Relaxed structures: Im-3m Ta(111) on P-3m1 Ta2C(0001)

4 cells of Ta(111) on 9 of Ta2C(0001), with [1-10] along [11-20]; the film is strained by −0.1% and −0.1% in the plane and +0.2% along its normal. The learned potential PET-MAD placed the film on the substrate, for up to three pairs of terminations. DFT then relaxed up to 6 Å on each side of the interface, with the rest of the substrate held and the rest of the film rigid, and the same atoms of each slab alone.

The interface (C27Ta106), relaxed in r2SCAN+rVV10:
133
Lattice="9.3079 0 0 -4.6539 8.0609 0 0 0 38.4" pbc="T T F"
Ta 1.552 0.9 6.526
Ta 4.655 0.9 6.526
Ta 7.758 0.9 6.526
Ta 0.001 3.587 6.526
Ta 3.104 3.587 6.526
Ta 6.206 3.587 6.526
Ta -1.55 6.274 6.526
Ta 1.553 6.274 6.526
Ta 4.655 6.274 6.526
C 0.005 0.004 7.793
C 3.107 0.004 7.793
C 6.21 0.004 7.793
C -1.547 2.691 7.793
C 1.556 2.691 7.793
C 4.659 2.691 7.793
C -3.098 5.378 7.793
C 0.005 5.378 7.793
C 3.107 5.378 7.793
Ta 0.005 1.795 9.038
Ta 3.108 1.795 9.038
Ta 6.21 1.795 9.038
Ta -1.546 4.482 9.038
Ta 1.556 4.482 9.038
Ta 4.659 4.482 9.038
Ta -3.098 7.169 9.038
Ta 0.005 7.169 9.038
Ta 3.108 7.169 9.038
Ta 1.551 0.896 11.454
Ta 4.654 0.896 11.454
Ta 7.757 0.896 11.454
Ta 0 3.583 11.454
Ta 3.103 3.583 11.454
Ta 6.205 3.583 11.454
Ta -1.551 6.269 11.454
Ta 1.551 6.269 11.454
Ta 4.654 6.269 11.454
C 0 0 12.706
C 3.103 0 12.706
C 6.205 0 12.706
C -1.551 2.687 12.706
C 1.551 2.687 12.706
C 4.654 2.687 12.706
C -3.103 5.374 12.706
C 0 5.374 12.706
C 3.103 5.374 12.706
Ta 0 1.791 13.958
Ta 3.103 1.791 13.958
Ta 6.205 1.791 13.958
Ta -1.551 4.478 13.958
Ta 1.551 4.478 13.958
Ta 4.654 4.478 13.958
Ta -3.103 7.165 13.958
Ta 0 7.165 13.958
Ta 3.103 7.165 13.958
Ta 6.224 3.572 16.339
Ta 4.65 0.867 16.402
Ta 7.799 0.867 16.406
Ta 0.046 3.56 16.406
Ta 3.091 3.56 16.4
Ta -1.529 6.287 16.403
Ta 1.571 6.258 16.391
Ta 4.668 6.291 16.402
Ta 1.571 0.884 16.479
C -1.51 2.663 17.602
C 4.635 2.662 17.596
C -3.091 5.403 17.598
C 0.01 5.368 17.604
C 3.117 5.366 17.598
C 1.561 8.055 17.604
C 1.564 2.674 17.724
C -4.636 8.056 17.725
C -1.543 8.056 17.727
Ta 6.21 1.833 18.76
Ta -1.585 4.452 18.762
Ta 4.699 4.452 18.76
Ta 1.562 4.513 18.923
Ta 0.038 7.144 18.926
Ta 3.078 7.139 18.925
Ta -0.024 1.805 19.016
Ta 3.137 1.808 19.013
Ta -3.099 7.128 19.018
Ta 6.22 0.777 21.14
Ta 1.566 0.899 21.143
Ta -0.657 4.994 21.137
Ta 3.766 5.002 21.123
Ta 6.198 3.599 21.451
Ta 1.554 3.515 21.695
Ta -0.822 7.653 21.705
Ta 3.95 7.663 21.696
Ta 1.554 6.28 22.514
Ta -0.812 2.273 22.581
Ta 3.906 2.261 22.584
Ta -3.096 6.254 22.586
Ta 6.224 0.914 23.745
Ta -0.772 4.921 23.745
Ta 3.888 4.933 23.73
Ta 1.559 0.904 23.762
Ta 1.563 3.597 24.602
Ta 6.196 3.601 24.573
Ta -0.763 7.617 24.582
Ta 3.883 7.614 24.603
Ta 3.891 2.246 25.529
Ta -0.78 2.254 25.536
Ta -3.092 6.274 25.53
Ta 1.57 6.271 25.525
Ta 1.58 0.892 26.491
Ta 6.233 0.892 26.491
Ta -0.748 4.922 26.491
Ta 3.906 4.922 26.491
Ta 1.581 3.579 27.445
Ta 6.234 3.579 27.445
Ta -0.746 7.61 27.445
Ta 3.908 7.61 27.445
Ta -0.745 2.236 28.408
Ta 3.909 2.236 28.408
Ta -3.072 6.266 28.408
Ta 1.582 6.266 28.408
Ta 1.583 0.894 29.309
Ta 6.237 0.894 29.309
Ta -0.744 4.925 29.309
Ta 3.91 4.925 29.309
Ta 1.587 3.578 30.42
Ta 6.241 3.578 30.42
Ta -0.74 7.608 30.42
Ta 3.914 7.608 30.42
Ta -0.741 2.235 31.165
Ta 3.913 2.235 31.165
Ta -3.068 6.266 31.165
Ta 1.585 6.266 31.165
Ta 1.584 0.895 31.908
Ta 6.237 0.895 31.908
Ta -0.743 4.925 31.908
Ta 3.911 4.925 31.908

The strained slab of Im-3m Ta(111) alone (Ta52), relaxed in r2SCAN+rVV10:
52
Lattice="9.3079 0 0 -4.6539 8.0609 0 0 0 24" pbc="T T F"
Ta 1.471 0.961 6.614
Ta 6.125 0.961 6.614
Ta -0.856 4.992 6.614
Ta 3.798 4.992 6.614
Ta 1.473 3.647 7.336
Ta 6.127 3.647 7.336
Ta -0.854 7.678 7.336
Ta 3.8 7.678 7.336
Ta -0.855 2.304 8.107
Ta 3.799 2.304 8.107
Ta -3.182 6.335 8.107
Ta 1.472 6.335 8.107
Ta 1.488 0.952 9.213
Ta 6.142 0.952 9.213
Ta -0.839 4.982 9.213
Ta 3.815 4.982 9.213
Ta 1.491 3.638 10.108
Ta 6.145 3.638 10.108
Ta -0.836 7.668 10.108
Ta 3.818 7.668 10.108
Ta -0.821 2.285 11.037
Ta 3.833 2.285 11.037
Ta -3.148 6.316 11.037
Ta 1.506 6.316 11.037
Ta 1.531 0.927 11.996
Ta 6.185 0.927 11.996
Ta -0.796 4.957 11.996
Ta 3.858 4.957 11.996
Ta 1.532 3.615 12.951
Ta 6.186 3.615 12.951
Ta -0.795 7.645 12.951
Ta 3.859 7.645 12.951
Ta -0.793 2.271 13.914
Ta 3.861 2.271 13.914
Ta -3.12 6.302 13.914
Ta 1.534 6.302 13.914
Ta 1.535 0.93 14.815
Ta 6.189 0.93 14.815
Ta -0.792 4.96 14.815
Ta 3.862 4.96 14.815
Ta 1.539 3.613 15.926
Ta 6.193 3.613 15.926
Ta -0.788 7.644 15.926
Ta 3.866 7.644 15.926
Ta -0.789 2.271 16.671
Ta 3.864 2.271 16.671
Ta -3.116 6.301 16.671
Ta 1.537 6.301 16.671
Ta 1.536 0.93 17.414
Ta 6.189 0.93 17.414
Ta -0.792 4.961 17.414
Ta 3.862 4.961 17.414
